Relaxed structures: Fm-3m Pt(111) on P4/mmm MnPt(101)

4 cells of Pt(111) on 1 of MnPt(101), with [10-1] along [1-1-1]; the film is strained by +1.5% and −4.2% in the plane and +1.9% along its normal. The learned potential PET-MAD placed the film on the substrate, for up to three pairs of terminations. DFT then relaxed up to 6 Å on each side of the interface, with the rest of the substrate held and the rest of the film rigid, and the same atoms of each slab alone.

The interface (Mn12Pt36), relaxed in r2SCAN+rVV10:
48
Lattice="5.4112 0 0 2.4604 4.8195 0 0 0 38.4" pbc="T T F"
Mn 0.495 0.303 6.73
Pt 3.2 0.303 6.73
Pt 1.725 2.713 6.73
Mn 4.431 2.713 6.73
Mn 1.97 1.206 8.964
Pt 4.676 1.206 8.964
Pt 3.2 3.616 8.964
Mn 5.906 3.616 8.964
Mn 3.445 2.11 11.198
Pt 6.151 2.11 11.198
Pt 4.676 4.519 11.198
Mn 7.381 4.519 11.198
Mn 0.978 0.598 13.431
Pt 3.683 0.598 13.428
Pt 2.207 3.008 13.428
Mn 4.914 3.008 13.431
Pt 5.141 1.49 15.648
Pt 3.665 3.9 15.648
Mn 2.44 1.493 15.666
Mn 6.376 3.903 15.666
Pt 6.613 2.392 17.824
Pt 5.137 4.801 17.824
Mn 3.905 2.39 17.924
Mn 7.84 4.8 17.924
Pt 1.298 0.794 20.142
Pt 4.007 0.797 20.099
Pt 2.532 3.206 20.099
Pt 5.233 3.204 20.142
Pt 5.341 1.612 22.441
Pt 3.866 4.022 22.441
Pt 2.637 1.613 22.47
Pt 6.573 4.023 22.47
Pt 0.059 0.033 24.749
Pt 3.995 2.443 24.749
Pt 2.763 0.032 24.772
Pt 1.288 2.442 24.772
Pt 1.398 0.852 27.054
Pt 4.104 0.852 27.054
Pt 2.628 3.261 27.054
Pt 5.334 3.261 27.054
Pt 2.719 1.661 29.346
Pt 5.425 1.661 29.346
Pt 3.949 4.071 29.346
Pt 6.655 4.071 29.346
Pt 0.096 0.06 31.68
Pt 2.802 0.06 31.68
Pt 1.326 2.47 31.68
Pt 4.032 2.47 31.68

The strained slab of Fm-3m Pt(111) alone (Pt24), relaxed in r2SCAN+rVV10:
24
Lattice="5.4112 0 0 2.4604 4.8195 0 0 0 25.6" pbc="T T F"
Pt 1.251 0.792 7.045
Pt 3.956 0.792 7.045
Pt 2.481 3.202 7.045
Pt 5.187 3.202 7.045
Pt 2.609 1.608 9.363
Pt 5.314 1.608 9.363
Pt 3.839 4.018 9.363
Pt 6.545 4.018 9.363
Pt 0.061 0.037 11.653
Pt 2.766 0.037 11.653
Pt 1.291 2.447 11.653
Pt 3.997 2.447 11.653
Pt 1.407 0.856 13.941
Pt 4.113 0.856 13.941
Pt 2.638 3.266 13.941
Pt 5.343 3.266 13.941
Pt 2.728 1.665 16.234
Pt 5.434 1.665 16.234
Pt 3.958 4.075 16.234
Pt 6.664 4.075 16.234
Pt 0.105 0.064 18.567
Pt 2.811 0.064 18.567
Pt 1.336 2.474 18.567
Pt 4.041 2.474 18.567
